Relaxed structures from a DFT study of these cases:
- an O vacancy near the interface of amorphous Al2O3 on amorphous In3GaZn2O8
- an O vacancy with added F near the interface of amorphous Al2O3 on amorphous In3GaZn2O8

They can include metastable forms and reference structures, such as a clean host or a free molecule. Learned potentials proposed many of the starting structures, and made any amorphous part.

A periodic cell (Al52FGa10In30O158Zn20, net moment 1 μB), relaxed in r2SCAN:
271
Lattice="11 0 0 0 11 0 0 0 26.1985" pbc="T T T"
O 0.33 10.075 0.213
O 7.535 9.473 0.252
In 8.233 3.52 0.385
In 2.534 3.718 0.649
O 5.519 7.16 0.628
Zn 3.596 0.315 0.769
Zn 6.934 0.251 0.784
O 9.209 5.196 0.965
Ga 5.701 5.261 1.046
O 5.95 3.187 1.149
In 3.446 7.446 1.117
In 9.396 9.12 1.082
O 1.3 7.738 1.164
O 3.824 5.207 1.423
In 0.071 6.032 1.41
Zn 0.034 2.337 1.639
O 9.158 2.219 1.683
O 3.256 9.663 1.751
O 3.271 2.006 1.914
Zn 1.314 9.716 1.983
O 1.024 3.905 2.269
O 5.86 0.108 2.4
O 9.446 7.486 2.393
O 0.847 0.738 2.63
O 8.87 10.517 2.588
O 6.502 5.634 2.743
Zn 8.429 5.738 2.669
In 5.31 2.103 2.787
O 3.912 7.24 3.19
Zn 4.078 5.167 3.428
Ga 2.339 1.516 3.489
Zn 8.85 2.716 3.501
Ga 10.306 0.025 3.621
O 0.564 6.468 3.597
In 4.246 9.439 3.588
O 0.243 9.384 3.677
O 7.143 1.963 3.931
O 9.391 4.507 3.945
Ga 10.191 7.692 4.115
In 7.254 10.685 4.107
O 4.679 3.508 4.199
O 6.125 8.93 4.213
O 3.613 0.391 4.269
In 0.618 4.385 4.287
Zn 2.289 7.104 4.33
In 6.382 6.887 4.548
O 10.039 1.524 4.625
O 1.773 2.543 4.913
O 2.614 5.264 4.855
O 8.514 7.133 4.984
O 2.922 8.73 5.233
Zn 1.144 9.429 5.461
O 8.916 10.143 5.488
In 6.303 2.885 5.615
O 6.799 4.991 5.654
O 10.861 7.98 5.919
Zn 4.373 0.499 6.041
O 6.437 0.492 6
In 8.899 5.007 5.992
In 3.146 3.869 6.213
O -0.001 4.71 6.243
O 5.149 6.941 6.264
In 9.081 1.034 6.427
Zn 1.163 1.589 6.546
O 4.532 2.362 6.623
O 8.133 2.966 6.726
In 8.898 8.4 6.838
O 0.94 10.699 6.864
Zn 0.335 6.45 7.122
In 3.912 8.28 7.147
Zn 5.859 5.497 7.316
O 10.551 2.218 7.475
O 9.286 6.403 7.607
O 4.314 10.323 7.601
O 2.137 2.78 7.757
O 1.85 7.891 7.862
O 7.213 8.782 7.992
In 6.453 10.78 8.034
O 4.186 4.694 8.075
Ga 0.945 9.526 8.281
O 8.431 0.568 8.354
In 4.045 2.553 8.728
F 1.013 5.448 8.687
In 7.835 2.808 8.848
O 10.194 9.137 8.831
O 6.021 1.744 8.882
O 6.844 4.847 8.901
In 0.482 3.36 9.077
O 4.48 8.028 9.237
Zn 8.642 5.643 9.257
O 9.458 3.906 9.731
Zn 2.155 7.19 9.664
In 6.601 8.2 9.93
O 1.806 9.804 9.86
In 3.933 10.046 9.886
O 10.952 1.395 9.989
O 3.433 1.081 10.06
In 4.887 5.202 10.053
In 9.36 0.107 10.153
O 6.081 10.256 10.196
O 8.537 7.231 10.427
Ga 10.195 8.087 10.413
O 1.949 3.681 10.495
Zn 1.576 0.629 10.561
O 4.742 3.259 10.743
Zn 5.998 1.542 10.885
O 8.023 1.669 10.852
O 0.577 7.027 10.868
O 3.233 6.284 11.004
O 6.049 6.51 11.169
O 9.861 9.58 11.545
Ga 3.142 2.745 11.636
In 9.21 3.015 11.866
In 1.495 5.292 11.901
O 3.745 9.542 12.02
Zn 7.88 6.426 12.157
O 2.115 1.314 12.302
In 4.481 7.488 12.262
O 10.857 4.023 12.436
O 7.962 4.571 12.62
O 5.312 1.258 12.678
O 6.245 8.592 12.667
Zn 5.499 10.364 12.801
O 2.972 4.086 12.902
O 10.034 1.405 13.236
Ga 9.93 9.001 13.312
O 8.711 7.601 13.504
Ga 0.85 1.455 13.582
In 2.444 9.465 13.626
O 0.616 8.4 13.771
O 3.409 7.526 13.991
O 0.931 5.661 14.059
Ga 5.909 2.065 14.194
Al 10.959 4.233 14.169
O 5.709 3.91 14.27
Al 7.539 4.235 14.3
O 7.728 2.423 14.433
Zn 3.888 4.529 14.412
In 7.123 8.527 14.572
O 1.32 10.968 14.563
O 0.925 2.881 14.736
O 6.346 10.479 14.665
O 9.413 9.954 14.832
Al 0.747 7.102 14.967
O 9.444 4.506 15.053
In 9.162 1.091 15.189
O 7.284 5.727 15.365
O 3.065 9.402 15.704
Al 3.64 7.657 15.844
O 5.254 1.598 15.921
O 4.051 5.794 15.925
O 10.205 7.27 15.878
O 5.617 7.707 15.938
Al 8.968 5.993 15.972
O 1.924 6.915 16.235
Al 6.145 0.085 16.285
O 3.004 3.548 16.292
Al 9.762 8.982 16.317
Al 1.821 10.542 16.256
Al 5.771 5.882 16.403
Al 1.229 2.659 16.497
O 8.074 8.489 16.621
O 10.385 2.075 16.685
Al 2.366 5.215 16.697
O 7.829 0.419 16.779
O 2.058 1.159 16.875
O 0.286 9.744 16.936
Al 4.54 2.89 16.951
O 0.638 4.335 17.031
O 5.731 4.206 17.229
Al 9.774 3.601 17.383
O 5.49 9.876 17.392
O 8.884 5.186 17.549
Al 6.531 8.307 17.488
O 8.034 2.907 17.819
O 3.853 7.777 17.868
O 6.612 6.442 17.969
Al 7.258 4.475 18.12
O 2.585 10.282 18.218
Al 7.91 1.25 18.333
Al 4.081 9.431 18.346
O 4.201 2.056 18.447
O 2.533 5.329 18.452
Al 2.537 1.16 18.706
Al 0.826 9.65 18.673
O 1.421 2.6 18.805
Al 2.695 6.992 18.945
Al 1.09 4.4 19.083
O 6.462 0.643 19.165
O 10.189 3.521 19.18
O 1.314 8.032 19.166
O 6.808 8.589 19.246
O 10.135 9.125 19.269
O 9.315 0.913 19.364
O 0.022 5.788 19.446
Al 10.874 1.88 19.535
O 0.773 0.235 19.564
Al 7.192 6.856 19.693
O 7.479 4.778 19.873
Al 9.415 5.073 19.95
Al 10.646 7.473 19.91
Al 5.063 1.592 19.961
O 8.903 6.847 20.04
O 4.511 9.407 20.142
Al 6.359 10.043 20.286
Al 9.457 10.384 20.263
O 3.335 0.93 20.398
O 3.402 6.822 20.552
O 1.807 4.346 20.905
O 5.906 6.441 20.87
O 5.888 2.885 20.961
O 7.949 10.247 21.074
O 0.411 1.934 21.279
Al 6.11 4.685 21.315
Al 4.794 7.812 21.3
O 5.549 0.416 21.385
Al 0.926 0.221 21.47
Al 3.771 10.534 21.476
O 9.814 4.664 21.631
Al 2.912 5.534 21.643
O 0.124 7.465 21.628
O 2.059 9.86 21.552
O 10.386 10.427 21.742
O 6.131 8.831 21.977
Al 1.341 3.127 22.093
O 4.332 4.613 22.205
Al 6.473 1.731 22.295
Al 1.674 8.185 22.394
Al 0.079 5.785 22.529
O 3.591 8.288 22.596
O 8.138 2.309 22.684
Al 7.525 9.6 22.658
O 7.153 4.879 22.829
O 1.854 6.329 22.811
O 2.735 2.437 23.001
Al 8.791 4.112 22.974
O 0.609 4.069 23.346
O 3.956 10.937 23.29
O 0.989 0.447 23.437
Al 10.409 10.004 23.434
Al 4.106 3.434 23.512
O 8.938 8.907 23.476
O 7.005 0.101 23.578
O 5.552 2.42 23.683
O 9.778 5.903 23.771
Al 2.627 0.883 23.881
O 0.714 8.831 23.867
O 4.953 6.432 24.099
Al 8.497 1.495 24.249
Al 6.505 5.765 24.241
Al 4.094 7.903 24.224
Al 5.38 10.799 24.346
Al 9.194 7.387 24.43
O 9.798 0.325 24.569
O 9.311 3.362 24.597
O 5.337 9.098 24.828
O 7.501 7.117 24.858
Al 0.036 3.85 24.976
O 3.962 3.393 25.297
Al 0.505 0.607 25.353
O 2.77 8.044 25.359
O 2.326 0.616 25.557
O 7.42 1.791 25.644
Al 5.643 2.592 25.588
O 6.543 4.599 25.574
Al 0.98 8.418 25.63
O 5.15 0.767 25.82
O 10.223 7.78 25.8
Al 6.497 8.213 25.844
O 0.434 2.327 25.869
O 0.985 4.952 25.982

A periodic cell (Al52FGa10In30O158Zn20, charge +1), relaxed in r2SCAN:
271
Lattice="11 0 0 0 11 0 0 0 26.1985" pbc="T T T"
O 0.322 10.074 0.213
O 7.527 9.467 0.26
In 8.238 3.507 0.375
In 2.535 3.731 0.645
O 5.533 7.15 0.636
Zn 6.901 0.228 0.806
Zn 3.578 0.325 0.77
O 9.204 5.183 0.982
Ga 5.707 5.253 1.046
In 3.458 7.452 1.113
In 9.39 9.124 1.085
O 5.95 3.183 1.161
O 1.311 7.745 1.165
O 3.83 5.21 1.427
In 0.057 6.057 1.388
Zn 0.034 2.361 1.619
O 9.162 2.222 1.698
O 3.261 9.669 1.748
O 3.282 2.016 1.921
Zn 1.321 9.707 1.975
O 1.034 3.906 2.267
O 5.846 0.094 2.443
O 9.434 7.488 2.4
O 0.851 0.752 2.596
O 8.858 10.511 2.602
Zn 8.428 5.731 2.679
In 5.313 2.106 2.803
O 6.495 5.621 2.763
O 3.934 7.26 3.186
Zn 4.109 5.178 3.419
Ga 2.33 1.52 3.476
Zn 8.857 2.71 3.516
Ga 10.322 0.053 3.569
O 0.568 6.491 3.583
In 4.272 9.459 3.575
O 0.24 9.403 3.67
O 7.149 1.959 3.937
O 9.389 4.501 3.956
Ga 10.192 7.702 4.117
O 4.694 3.514 4.233
In 7.268 10.691 4.152
O 3.57 0.381 4.281
In 0.629 4.413 4.268
Zn 2.299 7.119 4.302
O 6.128 8.931 4.266
In 6.394 6.886 4.549
O 10.047 1.51 4.617
O 2.634 5.279 4.823
O 1.783 2.553 4.909
O 8.517 7.129 4.994
O 2.931 8.728 5.239
Zn 1.156 9.45 5.441
In 6.331 2.838 5.645
O 8.877 10.162 5.569
O 6.812 4.975 5.692
O 10.856 8.017 5.919
Zn 4.327 0.489 6.048
O 6.361 0.487 5.992
In 8.921 4.994 6.005
In 3.188 3.854 6.136
O 0.028 4.801 6.204
O 5.137 6.905 6.265
In 9.229 1.031 6.495
Zn 1.172 1.63 6.552
O 4.533 2.355 6.641
O 8.162 2.942 6.744
In 8.885 8.399 6.846
O 0.947 10.717 6.851
Zn 0.348 6.488 7.117
In 3.908 8.273 7.14
Zn 5.851 5.483 7.315
O 10.622 2.222 7.479
O 9.287 6.408 7.614
O 4.29 10.313 7.617
O 2.155 2.832 7.745
O 1.842 7.898 7.875
O 7.189 8.77 8.001
In 6.45 10.774 8.012
O 4.194 4.707 8.081
Ga 0.932 9.534 8.267
O 8.418 0.564 8.377
In 4.039 2.564 8.727
F 0.987 5.442 8.697
O 10.188 9.142 8.831
O 6 1.734 8.885
In 7.83 2.774 8.857
O 6.824 4.843 8.893
In 0.442 3.328 9.077
Zn 8.636 5.636 9.247
O 4.467 8.014 9.238
Zn 2.139 7.1 9.627
O 9.427 3.903 9.729
O 1.772 9.89 9.844
In 6.592 8.21 9.943
In 3.909 10.037 9.869
O 3.399 1.087 10.054
In 4.902 5.201 10.072
In 9.346 0.099 10.174
O 6.049 10.264 10.191
O 10.885 1.462 10.255
O 8.531 7.22 10.421
Ga 10.188 8.083 10.408
O 1.933 3.672 10.488
Zn 1.557 0.674 10.586
O 4.729 3.246 10.737
Zn 5.988 1.494 10.884
O 7.988 1.654 10.866
O 0.584 7.036 10.867
O 3.229 6.262 10.996
O 6.051 6.518 11.188
O 9.844 9.563 11.547
Ga 3.135 2.768 11.648
In 9.244 2.966 11.848
In 1.474 5.301 11.909
O 3.73 9.548 12.017
Zn 7.905 6.38 12.146
O 2.126 1.331 12.317
In 4.459 7.476 12.258
O 10.861 4.016 12.432
O 7.971 4.532 12.598
O 5.282 1.249 12.679
O 6.204 8.614 12.676
Zn 5.447 10.361 12.842
O 2.976 4.113 12.898
O 10.026 1.398 13.265
Ga 9.911 8.993 13.315
O 8.678 7.599 13.484
Ga 0.839 1.448 13.594
In 2.422 9.439 13.632
O 0.594 8.386 13.772
O 3.395 7.511 13.986
O 0.917 5.656 14.057
Ga 5.894 2.067 14.196
O 5.697 3.909 14.242
Al 10.949 4.224 14.168
Al 7.539 4.222 14.283
O 7.708 2.41 14.439
Zn 3.877 4.519 14.433
In 7.113 8.513 14.581
O 1.319 10.958 14.557
O 0.927 2.88 14.737
O 6.323 10.471 14.658
O 9.392 9.942 14.832
O 9.428 4.498 15.031
Al 0.727 7.092 14.973
In 9.143 1.084 15.203
O 7.272 5.718 15.352
O 3.057 9.39 15.696
O 5.231 1.59 15.914
O 4.041 5.79 15.932
O 10.181 7.259 15.873
Al 3.63 7.647 15.85
O 5.607 7.699 15.935
Al 8.955 5.971 15.967
O 1.911 6.907 16.233
Al 6.121 0.08 16.286
O 2.997 3.545 16.288
Al 9.747 8.973 16.32
Al 1.817 10.532 16.259
Al 5.766 5.873 16.402
Al 1.218 2.651 16.503
O 8.056 8.49 16.622
O 10.376 2.068 16.685
Al 2.351 5.209 16.702
O 7.805 0.411 16.777
O 2.052 1.151 16.87
O 0.277 9.733 16.93
Al 4.528 2.882 16.955
O 0.626 4.329 17.033
O 5.726 4.193 17.22
Al 9.762 3.584 17.399
O 5.475 9.866 17.39
O 8.872 5.167 17.541
Al 6.518 8.299 17.492
O 8.025 2.89 17.828
O 3.844 7.77 17.867
O 6.605 6.432 17.966
Al 7.248 4.46 18.122
O 2.574 10.27 18.209
Al 7.896 1.233 18.34
O 4.191 2.045 18.447
Al 4.072 9.423 18.353
O 2.523 5.32 18.455
Al 2.526 1.147 18.706
Al 0.815 9.638 18.669
O 1.409 2.588 18.797
Al 2.689 6.983 18.947
Al 1.085 4.386 19.09
O 6.449 0.626 19.17
O 10.18 3.509 19.191
O 1.303 8.019 19.164
O 6.799 8.578 19.249
O 10.124 9.113 19.264
O 9.307 0.896 19.362
Al 10.865 1.865 19.538
O 0.014 5.772 19.46
O 0.769 0.223 19.56
Al 7.184 6.845 19.693
O 7.472 4.768 19.874
Al 10.636 7.463 19.905
Al 5.051 1.579 19.962
Al 9.403 5.058 19.965
O 8.897 6.835 20.041
O 4.503 9.396 20.146
Al 6.351 10.03 20.295
Al 9.447 10.368 20.264
O 3.327 0.915 20.397
O 3.398 6.811 20.55
O 1.806 4.328 20.901
O 5.901 6.431 20.873
O 5.876 2.876 20.96
O 7.942 10.236 21.081
O 0.407 1.92 21.278
Al 6.1 4.676 21.318
Al 4.789 7.801 21.302
O 5.539 0.406 21.393
Al 0.921 0.206 21.466
Al 3.766 10.524 21.482
O 9.797 4.651 21.646
Al 2.909 5.519 21.636
O 0.12 7.45 21.626
O 2.055 9.848 21.555
O 10.384 10.408 21.738
O 6.125 8.822 21.98
Al 1.341 3.111 22.092
O 4.325 4.602 22.21
Al 6.457 1.725 22.292
Al 1.675 8.18 22.398
Al 0.071 5.765 22.54
O 3.587 8.274 22.598
O 8.126 2.282 22.686
Al 7.523 9.583 22.665
O 7.146 4.859 22.83
O 1.845 6.321 22.797
O 2.732 2.421 23.002
Al 8.768 4.064 22.969
O 0.614 4.06 23.341
O 3.95 10.922 23.3
O 0.978 0.431 23.439
Al 10.41 9.998 23.434
Al 4.101 3.421 23.517
O 8.94 8.896 23.481
O 7.007 0.085 23.594
O 5.546 2.404 23.689
O 9.805 5.902 23.797
Al 2.617 0.869 23.883
O 0.709 8.815 23.868
O 4.957 6.424 24.106
Al 8.458 1.443 24.249
Al 6.509 5.754 24.243
Al 4.098 7.896 24.224
Al 9.202 7.381 24.44
Al 5.375 10.79 24.356
O 9.787 0.311 24.571
O 9.298 3.361 24.595
O 5.339 9.088 24.831
O 7.507 7.104 24.861
Al 0.022 3.859 24.967
O 3.961 3.388 25.302
Al 0.49 0.609 25.353
O 2.772 8.039 25.357
O 2.311 0.622 25.561
Al 5.641 2.585 25.597
O 6.543 4.586 25.577
Al 0.982 8.418 25.631
O 7.412 1.776 25.659
O 5.146 0.757 25.834
O 10.226 7.77 25.82
Al 6.502 8.201 25.843
O 0.418 2.332 25.859
O 0.977 4.954 25.981

A periodic cell (Al52FGa10In30O158Zn20, charge +1), relaxed in r2SCAN:
271
Lattice="11 0 0 0 11 0 0 0 26.1985" pbc="T T T"
O 7.562 9.474 0.242
O 0.34 10.064 0.219
In 8.251 3.509 0.381
In 2.558 3.741 0.644
O 5.563 7.176 0.63
Zn 6.938 0.227 0.795
Zn 3.596 0.324 0.782
O 9.208 5.181 1.015
Ga 5.752 5.285 1.005
O 6 3.191 1.134
In 3.483 7.457 1.118
In 9.409 9.109 1.093
O 1.325 7.725 1.171
O 3.878 5.223 1.371
In 0.081 6.029 1.398
Zn 0.04 2.369 1.595
O 9.168 2.221 1.715
O 3.28 9.664 1.76
O 3.312 2.025 1.934
Zn 1.343 9.696 1.979
O 1.005 3.938 2.22
O 5.872 0.083 2.427
O 9.444 7.488 2.424
O 0.869 0.782 2.57
O 8.871 10.503 2.606
Zn 8.446 5.726 2.718
In 5.385 2.088 2.759
O 6.503 5.632 2.762
O 3.977 7.252 3.186
Zn 4.258 5.129 3.341
Ga 10.352 0.077 3.525
Ga 2.353 1.527 3.486
Zn 8.879 2.695 3.542
O 0.568 6.487 3.619
In 4.247 9.42 3.618
O 0.266 9.431 3.669
O 7.198 1.917 3.966
O 9.413 4.479 3.998
Ga 10.217 7.721 4.126
O 4.846 3.488 4.165
In 7.26 10.682 4.159
O 3.495 0.314 4.316
In 0.634 4.389 4.251
Zn 2.352 6.999 4.311
O 6.129 8.926 4.27
O 2.701 5.096 4.516
O 10.067 1.482 4.637
In 6.417 6.888 4.588
O 1.77 2.563 4.898
O 8.541 7.104 5.025
O 2.891 8.64 5.248
Zn 1.174 9.486 5.457
In 6.296 2.838 5.646
O 8.798 10.15 5.621
O 6.854 4.981 5.729
O 10.839 8.085 5.911
O 6.287 0.515 5.997
Zn 4.258 0.513 6.08
In 8.979 4.995 6.055
O 0.102 4.843 6.242
In 3.076 4.069 6.252
O 5.222 6.934 6.342
In 9.183 1.018 6.493
Zn 1.144 1.69 6.512
O 4.415 2.432 6.578
O 8.143 2.935 6.746
F 2.53 6.067 6.89
In 8.887 8.378 6.863
O 0.99 10.767 6.873
Zn 0.507 6.578 7.045
In 3.752 8.13 7.157
Zn 5.905 5.479 7.361
O 10.59 2.162 7.483
O 4.256 10.247 7.6
O 9.416 6.416 7.672
O 2.077 2.914 7.767
O 1.662 8.009 7.995
O 7.184 8.731 8.015
In 6.415 10.732 7.979
O 4.306 4.638 8.157
Ga 0.853 9.651 8.322
O 8.351 0.584 8.382
In 4.003 2.533 8.685
O 5.943 1.707 8.894
In 7.785 2.767 8.856
O 6.879 4.832 8.921
O 10.102 9.259 8.876
In 0.37 3.084 9.17
Zn 8.681 5.612 9.262
O 4.328 8.015 9.264
O 9.435 3.859 9.742
In 3.92 10.108 9.838
Zn 2.229 7.561 9.852
In 6.548 8.172 9.93
O 1.759 9.755 9.946
O 3.251 1.091 9.972
In 4.802 5.204 10.119
In 9.249 0.068 10.184
O 6.044 10.22 10.169
O 10.855 1.344 10.323
O 1.847 3.802 10.421
O 8.494 7.206 10.423
Ga 10.13 8.092 10.379
Zn 1.512 0.519 10.726
O 4.639 3.237 10.744
O 0.502 6.945 10.662
Zn 5.944 1.587 10.905
O 7.946 1.668 10.878
O 3.173 6.347 11.069
O 6.007 6.503 11.176
Ga 3.013 2.832 11.602
O 9.817 9.539 11.565
In 9.198 2.951 11.9
In 1.397 5.365 11.886
O 3.736 9.559 12.016
Zn 7.881 6.396 12.158
O 2.114 1.383 12.341
In 4.478 7.494 12.311
O 10.839 3.999 12.433
O 7.939 4.543 12.607
O 5.303 1.232 12.685
O 6.242 8.594 12.674
Zn 5.493 10.354 12.817
O 2.921 4.174 12.864
O 10.016 1.4 13.296
Ga 9.907 8.982 13.33
O 8.689 7.574 13.514
Ga 0.83 1.465 13.622
O 0.611 8.395 13.745
In 2.446 9.467 13.65
O 0.867 5.69 14.023
O 3.39 7.534 14.013
Ga 5.884 2.059 14.199
O 5.67 3.902 14.243
Al 10.937 4.235 14.165
Al 7.513 4.227 14.293
O 7.7 2.418 14.437
Zn 3.846 4.505 14.416
In 7.122 8.515 14.595
O 1.32 10.97 14.568
O 0.932 2.908 14.746
O 6.33 10.464 14.669
O 9.392 9.937 14.844
O 9.42 4.503 15.037
Al 0.729 7.11 14.967
In 9.131 1.086 15.219
O 7.261 5.719 15.357
O 3.057 9.402 15.717
O 5.234 1.587 15.921
O 4.037 5.791 15.925
O 10.188 7.27 15.876
Al 3.628 7.655 15.866
O 5.606 7.702 15.943
Al 8.952 5.985 15.961
O 1.907 6.905 16.227
Al 6.124 0.077 16.293
O 3.001 3.549 16.284
Al 9.749 8.976 16.336
Al 1.816 10.543 16.271
Al 5.757 5.875 16.405
Al 1.219 2.662 16.512
O 8.06 8.481 16.634
O 10.379 2.079 16.685
Al 2.358 5.214 16.706
O 7.809 0.411 16.788
O 2.054 1.162 16.876
O 0.279 9.741 16.938
Al 4.53 2.884 16.956
O 0.632 4.339 17.038
O 5.726 4.196 17.221
Al 9.763 3.597 17.395
O 5.478 9.866 17.398
O 8.873 5.18 17.538
Al 6.517 8.297 17.499
O 8.027 2.899 17.823
O 3.839 7.775 17.869
O 6.6 6.432 17.971
Al 7.25 4.47 18.119
O 2.577 10.279 18.217
Al 7.898 1.244 18.346
Al 4.072 9.428 18.358
O 4.193 2.051 18.452
O 2.531 5.326 18.457
Al 2.53 1.155 18.713
Al 0.82 9.645 18.677
O 1.412 2.597 18.799
Al 2.692 6.987 18.956
Al 1.09 4.394 19.091
O 6.451 0.632 19.17
O 10.182 3.518 19.187
O 1.308 8.025 19.168
O 6.802 8.579 19.253
O 10.129 9.12 19.267
O 9.31 0.907 19.365
Al 10.868 1.875 19.542
O 0.02 5.78 19.46
O 0.771 0.232 19.563
Al 7.188 6.847 19.697
O 7.478 4.773 19.872
Al 10.64 7.469 19.909
Al 5.056 1.583 19.967
Al 9.409 5.065 19.963
O 8.902 6.841 20.042
O 4.507 9.399 20.148
Al 6.357 10.033 20.297
Al 9.456 10.379 20.266
O 3.33 0.921 20.404
O 3.406 6.816 20.555
O 1.818 4.334 20.899
O 5.906 6.432 20.876
O 5.889 2.875 20.961
O 7.949 10.243 21.078
O 0.415 1.926 21.28
Al 6.11 4.676 21.315
Al 4.798 7.805 21.306
O 5.545 0.407 21.392
Al 0.931 0.213 21.47
Al 3.772 10.526 21.485
O 9.809 4.657 21.64
Al 2.921 5.522 21.64
O 0.128 7.455 21.628
O 2.061 9.85 21.552
O 10.393 10.417 21.741
O 6.137 8.824 21.978
Al 1.356 3.115 22.089
O 4.337 4.602 22.21
Al 6.478 1.72 22.291
Al 1.684 8.183 22.399
Al 0.081 5.768 22.535
O 3.596 8.284 22.601
O 8.145 2.291 22.683
Al 7.535 9.588 22.662
O 7.159 4.865 22.821
O 1.854 6.325 22.798
O 2.744 2.426 23.004
Al 8.785 4.079 22.969
O 0.623 4.064 23.332
O 3.96 10.929 23.301
O 0.996 0.431 23.44
Al 10.423 9.999 23.435
Al 4.118 3.419 23.516
O 8.954 8.901 23.475
O 7.019 0.092 23.583
O 5.564 2.402 23.685
O 9.806 5.901 23.788
Al 2.63 0.875 23.89
O 0.72 8.814 23.872
O 4.969 6.435 24.098
Al 8.492 1.461 24.245
Al 6.524 5.771 24.224
Al 4.111 7.907 24.226
Al 9.219 7.386 24.434
Al 5.389 10.801 24.351
O 9.806 0.311 24.572
O 9.314 3.363 24.595
O 7.521 7.12 24.843
O 5.356 9.099 24.824
Al 0.042 3.853 24.958
O 3.982 3.38 25.3
Al 0.508 0.599 25.357
O 2.788 8.046 25.364
O 2.329 0.62 25.567
Al 5.661 2.578 25.587
O 6.575 4.609 25.56
Al 0.995 8.408 25.637
O 7.438 1.775 25.651
O 5.164 0.759 25.836
O 0.428 2.325 25.846
O 10.238 7.762 25.82
Al 6.525 8.219 25.829
O 0.997 4.956 25.959
